Relaxed structures from a DFT study of the aqueous cleavage of the Si-C bond of Si(OH)3-CH2SiH3 (a cluster model of SiC or SiCO) by OH⁻; no further explicit waters

They can include metastable forms and fragments. Learned potentials proposed many of the starting structures.

The reactants' complex (1 C, 9 H, 4 O and 2 Si atoms, charge -1, singlet), relaxed in B3LYP-D4 in a continuum of water:
16
pbc="F F F"
O 1.579 1.9 0.197
Si 0.031 1.26 0.235
O -0.912 2.558 -0.28
O -0.428 0.71 1.649
C 0.052 -0.019 -1.131
Si 1.083 -1.547 -0.84
O -2.008 -1.361 1.808
H 1.784 2.557 0.88
H -1.853 2.493 -0.061
H -1.385 -0.565 1.729
H 0.395 0.458 -2.066
H -0.989 -0.347 -1.307
H 0.582 -2.328 0.324
H 1.06 -2.457 -2.02
H 2.507 -1.208 -0.576
H -1.496 -2.105 1.458

The products' complex (1 C, 9 H, 4 O and 2 Si atoms, charge -1, singlet), relaxed in B3LYP-D4 in a continuum of water:
16
pbc="F F F"
O -0.259 -2.874 -2.42
Si -0.251 -1.716 -1.217
O 0.401 -2.659 -0.001
O -1.614 -1.011 -0.886
C 0.075 2.227 0.442
Si -0.025 1.188 1.992
O 0.945 -0.638 -1.693
H -0.597 -2.58 -3.278
H 0.437 -2.236 0.869
H 0.757 0.289 -1.491
H 1.11 2.265 0.065
H -0.257 3.258 0.644
H 0.535 -0.172 1.776
H -1.433 1.036 2.447
H 0.744 1.816 3.1
H -0.569 1.806 -0.347

An intermediate (1 C, 9 H, 4 O and 2 Si atoms, charge -1, singlet), relaxed in B3LYP-D4 in a continuum of water:
16
pbc="F F F"
O -0.225 1.881 -0.973
Si -0.377 0.814 0.459
O -0.476 -0.009 2.05
O -1.831 1.617 0.862
C -0.55 -0.785 -0.555
Si 1.074 -1.631 -0.882
O 1.216 1.293 0.875
H -1.049 1.938 -1.475
H 0.332 -0.494 2.268
H 1.609 1.842 0.181
H -1.196 -1.507 -0.028
H -1.01 -0.578 -1.536
H 0.913 -2.885 -1.675
H 2.01 -0.761 -1.646
H 1.758 -2.015 0.385
H -2.199 1.282 1.692
